Relaxed surfaces of TiO2 (I41/amd)

Miller indices refer to the conventional cell with roughly a = 3.8 Å, c = 9.6 Å. A slab's termination, or an adsorbate's site, needn't be the most stable one. Unless it was free, the lattice is the bulk crystal's, which may come from another functional.

A (101) slab (16 O and 8 Ti atoms), relaxed in r2SCAN:
24
Lattice="3.7778 0 0 -1.8889 5.1507 0 0 0 27.5795" pbc="T T F"
O 1.889 2.246 7.381
O 0 4.358 8.043
Ti 1.889 3.843 8.261
O 0 0.665 8.773
Ti 1.889 1.057 8.783
O 1.889 2.89 9.757
O 1.889 0.643 10.836
Ti 1.889 2.394 11.71
O 0 2.804 11.775
O 1.889 4.3 12.308
Ti 0 4.693 12.372
O 1.889 1.325 13.231
O 0 4.278 14.349
Ti 1.889 0.91 15.207
O 0 1.303 15.272
O 1.889 2.799 15.805
Ti 0 3.209 15.869
O 0 4.96 16.743
O 0 2.713 17.822
Ti 0 4.546 18.797
O 1.889 4.938 18.807
Ti 0 1.76 19.319
O 1.889 1.245 19.537
O 0 3.357 20.199

A (100) slab (24 O and 12 Ti atoms), relaxed in r2SCAN:
36
Lattice="3.7778 0 0 0 9.5836 0 0 0 24.1445" pbc="T T F"
O 1.889 0.377 7.164
O 0 2.019 7.164
O 1.889 4.228 7.329
O 0 7.752 7.329
Ti 1.889 2.415 7.503
Ti 0 9.565 7.503
Ti 1.889 4.785 9.078
Ti 0 7.195 9.078
O 0 5.208 9.152
O 1.889 6.771 9.152
O 1.889 2.69 9.267
O 0 9.289 9.267
O 1.889 4.348 11.077
O 0 7.632 11.077
Ti 0 0.008 11.25
O 1.889 0.405 11.204
O 0 1.991 11.204
Ti 1.889 2.388 11.25
Ti 1.889 4.8 12.895
O 0 5.197 12.941
O 1.889 6.783 12.941
Ti 0 7.18 12.895
O 1.889 2.84 13.068
O 0 9.14 13.068
O 1.889 4.497 14.878
O 0 7.482 14.878
O 1.889 0.416 14.992
O 0 1.979 14.992
Ti 1.889 2.403 15.067
Ti 0 9.577 15.067
Ti 1.889 4.773 16.642
Ti 0 7.207 16.642
O 1.889 2.96 16.816
O 0 9.019 16.816
O 0 5.169 16.981
O 1.889 6.811 16.981

A (213) slab (28 O and 14 Ti atoms), relaxed in r2SCAN:
42
Lattice="5.4861 0 0 1.3007 8.3467 0 0 0 25.8917" pbc="T T F"
O 2.647 7.373 7.441
O 4.07 0.068 7.774
Ti 4.157 7.136 8.415
Ti 1.418 8.055 8.666
O 1.343 3.943 8.927
O 4.04 5.207 9.019
O 6.076 6.629 9.323
O 3.322 7.926 9.761
Ti 2.879 3.932 9.915
Ti 5.732 4.897 10.042
O 5.455 0.911 10.257
O 2.693 2.12 10.612
O 4.694 3.526 10.766
O 1.994 4.861 11.134
Ti 1.638 0.665 11.321
Ti 4.411 1.819 11.582
O 5.371 5.953 11.822
O 3.38 0.321 12.18
O 2.585 7.33 12.251
O 0.616 1.658 12.565
Ti 1.552 5.837 12.858
Ti 4.358 6.921 13.034
O 3.995 2.754 13.327
O 3.326 5.428 13.641
O 1.23 4.091 13.712
O 6.026 6.805 14.069
Ti 5.686 2.592 14.31
Ti 2.972 3.746 14.571
O 3.917 7.897 14.757
O 5.402 0.885 15.126
O 1.917 2.291 15.279
O 4.641 3.5 15.635
Ti 5.665 7.861 15.85
Ti 1.731 0.48 15.977
O 2.589 4.832 16.131
O 5.321 6.129 16.569
O 1.871 7.551 16.873
O 3.267 0.469 16.964
Ti 4.493 4.703 17.225
Ti 1.754 5.622 17.477
O 6.026 4.343 18.117
O 3.264 5.384 18.451
